Relaxed structures: Fd-3m HfW2(111) on P63/mmc Nb2AlC(0001)

1 cell of HfW2(111) on 3 of Nb2AlC(0001), with [1-10] along [1-100]; the film is strained by +0.4% and +0.4% in the plane and −0.1% along its normal. The learned potential PET-MAD placed the film on the substrate, for up to three pairs of terminations. DFT then relaxed up to 6 Å on each side of the interface, with the rest of the substrate held and the rest of the film rigid, and the same atoms of each slab alone.

The interface (6 Al, 6 C, 6 Hf, 12 Nb and 12 W atoms), relaxed in r2SCAN+rVV10:
42
Lattice="0 5.3635 0 -4.6449 -2.6817 0 0 0 38.4" pbc="T T F"
Al -4.64 -0.896 6.629
Al -3.092 1.786 6.629
Al -1.544 4.467 6.629
Nb -1.55 0.892 8.844
Nb -3.098 3.573 8.844
Nb -0.001 3.574 8.844
C -3.097 0 10.081
C -0.001 0 10.081
C -1.549 2.682 10.081
Nb -1.548 -0.894 11.333
Nb -3.097 1.788 11.333
Nb 0 1.788 11.333
Al -3.097 -1.788 13.564
Al -1.548 0.894 13.564
Al 0 3.576 13.564
Nb -4.642 -0.88 15.795
Nb -3.108 1.782 15.794
Nb -1.535 4.461 15.797
C -3.128 0.017 17.049
C -4.643 2.647 17.048
C -1.518 2.699 17.048
Nb -1.547 0.893 18.212
Nb -3.095 3.574 18.233
Nb -4.643 0.893 18.554
W -4.628 -1.781 20.619
W -2.313 -0.474 20.614
W -2.337 2.233 20.62
Hf -4.642 0.885 22.19
W -1.546 0.886 22.784
Hf -3.095 3.565 23.304
W -3.096 0.884 24.951
W -0.771 2.226 24.953
W -0.772 4.906 24.951
Hf -3.094 3.567 26.579
W -4.643 0.884 27.131
Hf -1.545 0.886 27.667
W -3.866 -0.455 29.3
W -3.865 2.226 29.301
W -1.543 3.569 29.305
Hf -1.537 0.886 30.907
W -3.087 3.566 31.412
Hf -4.639 0.888 31.825

The strained slab of Fd-3m HfW2(111) alone (6 Hf and 12 W atoms), relaxed in r2SCAN+rVV10:
18
Lattice="0 5.3635 0 -4.6449 -2.6817 0 0 0 25.6" pbc="T T F"
W -4.611 -1.796 7.221
W -2.346 -0.496 7.244
W -2.354 2.257 7.22
Hf -0.003 3.571 8.702
W -1.548 0.898 9.316
Hf -3.104 3.565 9.857
W -3.105 0.888 11.489
W -0.776 2.235 11.488
W -0.777 4.909 11.49
Hf -3.101 3.571 13.127
W -0.005 3.571 13.679
Hf -1.552 0.891 14.215
W -3.873 -0.451 15.849
W -3.873 2.231 15.85
W -1.551 3.573 15.853
Hf -1.545 0.891 17.455
W -3.095 3.571 17.96
Hf -0.001 3.574 18.373

The interface (6 Al, 6 C, 6 Hf, 12 Nb and 12 W atoms), relaxed in r2SCAN+rVV10:
42
Lattice="0 5.3635 0 -4.6449 -2.6817 0 0 0 38.4" pbc="T T F"
Al -4.64 -0.896 6.734
Al -3.092 1.786 6.734
Al -1.544 4.467 6.734
Nb -1.55 0.892 8.95
Nb -3.098 3.573 8.95
Nb -0.001 3.574 8.95
C -3.097 0 10.186
C -0.001 0 10.186
C -1.549 2.682 10.186
Nb -1.548 -0.894 11.439
Nb -3.097 1.788 11.439
Nb 0 1.788 11.439
Al -3.097 -1.788 13.669
Al -1.548 0.894 13.669
Al 0 3.576 13.669
Nb -4.639 -0.9 15.886
Nb -3.092 1.784 15.901
Nb -1.545 4.464 15.904
C -3.083 -0.003 17.159
C -1.556 2.689 17.159
C -0.002 5.347 17.159
Nb -4.606 0.865 18.407
Nb -1.548 0.934 18.407
Nb -3.136 3.549 18.415
W -3.082 1.796 20.742
Hf -1.525 4.48 20.693
Hf -4.628 -0.878 21.456
W -2.316 0.468 23.092
W -4.611 1.805 23.092
W -2.307 3.126 23.091
Hf -4.63 -0.884 24.714
W -1.532 -0.882 25.273
Hf -3.082 1.799 25.807
W -3.079 -0.883 27.446
W -0.76 0.455 27.447
W -0.76 3.141 27.446
Hf -3.081 1.798 29.098
W -4.628 -0.882 29.607
Hf -1.534 -0.883 30.227
W -3.838 0.475 31.698
W -1.552 1.797 31.7
W -3.846 3.116 31.699

The strained slab of Fd-3m HfW2(111) alone (6 Hf and 12 W atoms), relaxed in r2SCAN+rVV10:
18
Lattice="0 5.3635 0 -4.6449 -2.6817 0 0 0 25.6" pbc="T T F"
Hf -1.539 4.466 7.203
W -3.082 1.79 7.649
Hf -4.631 -0.893 8.216
W -2.308 0.45 9.765
W -4.63 1.791 9.765
W -2.307 3.134 9.764
Hf -4.63 -0.891 11.397
W -1.534 4.473 11.93
Hf -3.082 1.792 12.475
W -3.079 -0.89 14.114
W -0.76 0.448 14.115
W -0.76 3.134 14.114
Hf -3.081 1.791 15.766
W -4.628 -0.889 16.275
Hf -1.534 4.473 16.895
W -3.838 0.467 18.367
W -1.552 1.79 18.368
W -3.846 3.109 18.367
